Relaxed surfaces of YFe4Al (F-43m)

Miller indices refer to the conventional cell with roughly a = 7.0 Å. A slab's termination, or an adsorbate's site, needn't be the most stable one. Unless it was free, the lattice is the bulk crystal's, which may come from another functional.

A (111) slab (3 Al, 12 Fe and 3 Y atoms, net moment 28.2 μB), relaxed in r2SCAN with the first 8 atoms held:
18
Lattice="5.03 0 0 -2.515 4.3561 0 0 0 27.1049" pbc="T T F"
Fe 2.515 1.452 11.241
Y 0 2.904 11.757
Fe 1.255 0.725 13.298
Fe 3.775 0.725 13.298
Fe 2.515 2.907 13.298
Al 0 2.904 14.837
Fe 0 0 15.348
Y 2.515 1.452 15.864
Y 0 0 7.629
Fe 2.515 0.011 9.236
Fe 1.267 2.173 9.236
Fe 3.763 2.173 9.236
Al 0 0 10.627
Fe 0 1.439 17.491
Fe -1.269 3.637 17.491
Fe 1.269 3.637 17.491
Al 2.515 1.452 18.751
Fe 0 2.904 19.371

A (111) slab (6 Al, 24 Fe and 6 Y atoms, net moment 56.8 μB), relaxed in r2SCAN with the first 14 atoms held:
36
Lattice="5.03 0 0 0 8.7123 0 0 0 27.621" pbc="T T F"
Fe 2.515 1.452 11.757
Fe 0 5.808 11.757
Y 0 2.904 12.273
Y 2.515 7.26 12.273
Fe 1.255 0.725 13.814
Fe 3.775 0.725 13.814
Fe 2.515 2.907 13.814
Fe 1.26 5.081 13.814
Fe 3.77 5.081 13.814
Fe 0 7.263 13.814
Al 0 2.904 15.353
Al 2.515 7.26 15.353
Fe 0 0 15.864
Fe 2.515 4.356 15.864
Fe 0 2.878 7.845
Y 2.515 4.5 8.053
Y 0 8.599 8.111
Fe 1.26 2.168 9.694
Fe 3.77 2.168 9.694
Fe 0 4.373 9.671
Fe 2.515 0.023 9.751
Fe 1.236 6.542 9.775
Fe 3.794 6.542 9.775
Al 0 0.014 11.147
Al 2.515 4.353 11.115
Y 2.515 1.422 16.327
Y 0 5.833 16.307
Fe 1.27 3.632 17.921
Fe 3.76 3.632 17.921
Fe 0 1.438 17.979
Fe 2.515 5.798 17.953
Fe 1.265 7.981 18.028
Fe 3.765 7.981 18.028
Al 0 5.62 19.138
Al 2.515 1.667 19.196
Fe 0 2.96 19.812

A (110) slab (10 Al, 40 Fe and 10 Y atoms, net moment 95.2 μB), relaxed in r2SCAN:
60
Lattice="7.1136 0 0 0 10.0601 0 0 0 27.8797" pbc="T T F"
Fe 2.629 5.023 7.81
Fe 6.248 7.574 7.878
Y 3.65 2.413 8.692
Y 3.455 7.711 8.664
Fe 0.871 3.742 8.94
Fe 0.826 1.244 9.014
Fe 0.85 6.279 8.972
Al 5.276 5.173 9.1
Fe 0.797 8.781 9.115
Al 5.508 9.952 9.203
Fe 2.68 5.005 10.104
Fe 2.686 0.038 10.192
Fe 6.221 2.498 10.183
Fe 6.157 7.533 10.201
Al 1.897 2.528 11.301
Al 1.878 7.523 11.341
Fe 4.437 1.27 11.37
Fe 4.424 3.757 11.363
Fe 4.399 6.305 11.405
Fe 4.408 8.78 11.397
Y 0.021 5.012 11.453
Y 0.059 0.01 11.571
Fe 2.706 0.013 12.694
Fe 6.214 2.529 12.677
Fe 2.698 5.013 12.657
Fe 6.189 7.526 12.711
Y 3.556 2.515 13.94
Fe 0.899 3.751 13.901
Al 5.287 5.042 13.891
Fe 0.904 6.292 13.897
Y 3.527 7.545 13.94
Fe 0.899 1.279 13.979
Fe 0.904 8.798 13.982
Al 5.287 10.048 13.989
Fe 2.698 0.017 15.222
Fe 6.214 2.501 15.202
Fe 2.706 5.017 15.185
Fe 6.189 7.564 15.169
Y 0.059 5.02 16.309
Y 0.021 0.018 16.427
Fe 4.424 1.273 16.516
Fe 4.437 3.76 16.509
Fe 4.408 6.311 16.482
Al 1.878 7.567 16.539
Fe 4.399 8.785 16.475
Al 1.897 2.502 16.578
Fe 6.221 2.532 17.696
Fe 2.686 4.992 17.688
Fe 6.157 7.557 17.679
Fe 2.68 0.025 17.775
Al 5.508 5.138 18.677
Fe 0.797 6.309 18.765
Al 5.276 9.917 18.78
Fe 0.871 1.288 18.939
Fe 0.826 3.786 18.866
Fe 0.85 8.811 18.908
Y 3.65 2.617 19.188
Y 3.455 7.38 19.215
Fe 6.248 7.516 20.002
Fe 2.629 0.007 20.069

A (311) slab (5 Al, 20 Fe and 5 Y atoms, net moment 47.9 μB), relaxed in r2SCAN with the first 11 atoms held:
30
Lattice="5.03 0 0 -2.515 8.3414 0 0 0 25.2203" pbc="T T F"
Fe 1.26 2.653 10.869
Fe 3.77 2.653 10.869
Fe 0 6.823 10.865
Al 2.515 5.308 11.136
Fe 2.515 0.761 11.94
Y 0 4.55 12.744
Fe 2.515 3.032 13.01
Fe -1.26 7.203 13.014
Fe 1.26 7.203 13.014
Al 0 1.517 13.281
Fe 2.515 5.311 14.084
Fe 0 0.005 7.871
Y 2.515 3.803 8.293
Fe -1.267 6.468 8.831
Fe 1.267 6.468 8.831
Fe 0 2.222 8.881
Al 2.515 0.665 9.104
Fe 0 4.526 9.784
Y 2.515 8.332 10.669
Y 2.515 0.722 14.801
Fe 1.281 3.477 15.196
Fe 3.749 3.477 15.196
Fe 2.515 7.496 15.2
Al 0 6.043 15.414
Fe 0 1.53 16.166
Fe 0 3.612 17.206
Y 2.515 5.34 17.223
Fe -1.261 8.102 17.184
Fe 1.261 8.102 17.184
Al 2.515 2.239 17.288

A (100) slab (3 Al, 12 Fe and 3 Y atoms, net moment 29.4 μB), relaxed in r2SCAN with the first 6 atoms held:
18
Lattice="5.03 0 0 0 5.03 0 0 0 25.0828" pbc="T T F"
Y 2.515 2.515 11.207
Fe 0 1.255 12.094
Fe 0 3.775 12.094
Al 2.515 0 12.985
Fe 1.26 2.515 13.876
Fe 3.77 2.515 13.876
Y 0 0 7.579
Fe 2.515 1.238 8.617
Fe 2.515 3.792 8.617
Al 0 2.515 9.497
Fe 1.207 0 10.251
Fe 3.823 0 10.251
Y 0 0 14.74
Fe 2.515 1.302 15.737
Fe 2.515 3.728 15.737
Al 0 2.515 16.441
Fe 1.217 0 17.307
Fe 3.813 0 17.307

A (331) slab (14 Al, 56 Fe and 14 Y atoms, net moment 133.3 μB), relaxed in r2SCAN with the first 30 atoms held:
84
Lattice="10.0601 0 0 2.515 10.9627 0 0 0 26.7237" pbc="T T F"
Fe 1.26 1.441 11.728
Fe 3.77 1.441 11.728
Fe 6.29 1.441 11.728
Fe 8.8 1.441 11.728
Fe 2.515 6.925 11.725
Fe 7.545 6.925 11.725
Al 2.515 9.809 12.34
Al 7.545 9.809 12.34
Fe 5.03 3.464 12.546
Fe 10.06 3.464 12.546
Y 5.03 8.078 12.748
Y 10.06 8.078 12.748
Fe 2.515 0.001 13.357
Fe 7.545 0.001 13.357
Fe 3.775 5.48 13.36
Fe 6.285 5.48 13.36
Fe 8.805 5.48 13.36
Fe 11.315 5.48 13.36
Al 2.515 2.885 13.972
Al 7.545 2.885 13.972
Fe 2.515 7.503 14.178
Fe 7.545 7.503 14.178
Y 5.03 1.154 14.38
Y 10.06 1.154 14.38
Fe 5.03 4.04 14.989
Fe 10.06 4.04 14.989
Fe 3.77 9.519 14.992
Fe 6.29 9.519 14.992
Fe 8.8 9.519 14.992
Fe 11.32 9.519 14.992
Y 5.029 6.941 7.801
Y 10.063 6.916 7.82
Fe 5.026 2.393 7.861
Fe 1.219 4.335 8.606
Fe 8.841 4.33 8.601
Fe 3.815 4.374 8.576
Fe 6.248 4.368 8.572
Fe 10.086 9.849 8.673
Fe 5.003 9.858 8.669
Y 10.061 0.08 9.277
Al 2.635 1.782 9.264
Al 7.423 1.781 9.265
Y 7.544 10.851 9.333
Fe 2.495 6.341 9.36
Fe 7.566 6.335 9.359
Fe 5.03 2.864 10.121
Fe 6.256 8.321 10.106
Fe 8.834 8.318 10.108
Fe 3.776 8.359 10.088
Fe 11.317 8.356 10.091
Fe 10.06 2.888 10.151
Al 5.027 5.832 10.645
Al 10.064 5.813 10.667
Fe 5.019 10.414 10.913
Fe 10.071 10.417 10.914
Y 2.515 4.074 11.167
Y 7.545 4.073 11.165
Al 5.033 7.024 15.652
Al 10.058 7.027 15.652
Fe 2.517 0.524 15.856
Fe 7.543 0.52 15.855
Y 2.513 5.237 15.906
Y 7.548 5.212 15.904
Fe 1.251 2.581 16.627
Fe 3.769 2.598 16.622
Fe 6.281 2.591 16.62
Fe 8.821 2.572 16.629
Fe 7.546 8.027 16.571
Fe 2.512 8.107 16.645
Al 5.028 0.307 17.192
Al 2.515 10.942 17.166
Fe 10.068 4.551 17.449
Fe 5.022 4.552 17.453
Y 5.191 9.241 17.829
Y 9.897 9.241 17.832
Fe 2.525 1.285 18.14
Fe 7.53 1.281 18.139
Fe 6.277 6.472 18.15
Fe 8.813 6.473 18.156
Fe 3.785 6.589 18.153
Fe 11.305 6.589 18.158
Al 2.509 4.011 18.476
Al 7.551 3.97 18.48
Fe 2.515 8.558 18.899

A (211) slab (8 Al, 32 Fe and 8 Y atoms, net moment 77.1 μB), relaxed in r2SCAN with the first 18 atoms held:
48
Lattice="5.03 0 0 0 12.321 0 0 0 26.189" pbc="T T F"
Y 0 0 11.279
Fe 0 4.623 11.279
Al 0 9.241 11.279
Fe 2.515 10.78 11.276
Fe 1.26 2.566 12.006
Fe 3.77 2.566 12.006
Fe 2.515 0.516 12.731
Al 2.515 5.134 12.731
Fe 0 6.673 12.728
Y 2.515 8.214 12.731
Fe 1.255 10.78 13.458
Fe 3.775 10.78 13.458
Al 0 1.027 14.183
Fe 2.515 2.566 14.18
Y 0 4.107 14.183
Fe 0 8.73 14.183
Fe 1.26 6.673 14.91
Fe 3.77 6.673 14.91
Fe 1.203 2.603 7.783
Fe 3.827 2.603 7.783
Y 0 8.309 8.23
Fe 0 0.527 8.352
Fe 2.515 6.577 8.528
Al 0 5.144 8.61
Fe 1.239 10.779 9.209
Fe 3.791 10.779 9.209
Al 2.515 0.922 9.601
Fe 0 2.549 9.812
Fe 2.515 8.731 9.798
Y 2.515 4.065 9.85
Fe 1.227 6.692 10.518
Fe 3.803 6.692 10.518
Y 2.515 12.302 15.562
Fe 2.515 4.627 15.71
Al 2.515 9.198 15.651
Fe 0 10.722 15.674
Fe 1.28 2.605 16.393
Fe 3.75 2.605 16.393
Al 0 5.011 16.936
Fe 2.515 6.73 16.963
Fe 0 0.547 17.079
Y 0 8.129 17.275
Fe 1.288 10.847 17.756
Fe 3.742 10.847 17.756
Al 2.515 1.115 18.259
Fe 2.515 8.838 18.333
Fe 0 2.507 18.405
Y 2.515 4.262 18.593

A (210) slab (7 Al, 28 Fe and 7 Y atoms, net moment 66.7 μB), relaxed in r2SCAN with the first 16 atoms held:
42
Lattice="7.1136 0 0 -3.5568 7.9532 0 0 0 26.4316" pbc="T T F"
Al 1.778 5.567 11.227
Fe 4.444 0.397 11.622
Fe -0.888 4.372 11.625
Y 3.557 3.181 12.022
Fe -0.888 1.99 12.419
Fe 4.444 5.966 12.422
Al 1.778 0.795 12.817
Fe 0.888 3.578 13.213
Fe 2.669 7.553 13.216
Y 0 6.363 13.613
Fe 4.444 1.194 14.013
Fe 2.669 5.172 14.01
Al -1.778 3.977 14.408
Fe 2.669 2.781 14.806
Fe -2.669 6.759 14.804
Y 0 1.591 15.203
Fe 4.476 4.489 7.853
Al -1.754 7.123 8.4
Fe 0.915 1.834 8.585
Y 0.123 4.727 8.649
Fe 2.778 6 8.607
Fe 2.718 3.547 9.242
Fe 0.859 7.543 9.281
Al 5.296 2.459 9.676
Fe 2.682 1.164 10.003
Fe 4.494 5.16 10.056
Y 7.065 0.035 10.505
Fe 0.886 2.823 10.78
Fe -0.835 6.715 10.826
Fe 2.704 0.414 15.641
Fe 0.984 4.408 15.623
Al 1.772 7.142 16.013
Fe 4.452 1.981 16.378
Fe -0.836 6.019 16.399
Fe -0.751 3.595 17.04
Y 3.704 4.727 17.029
Fe -2.676 7.6 17.098
Al 1.695 2.426 17.34
Fe 6.238 1.194 17.881
Fe 0.965 5.278 17.856
Y 3.481 0.094 18.452
Fe 2.598 6.916 18.549
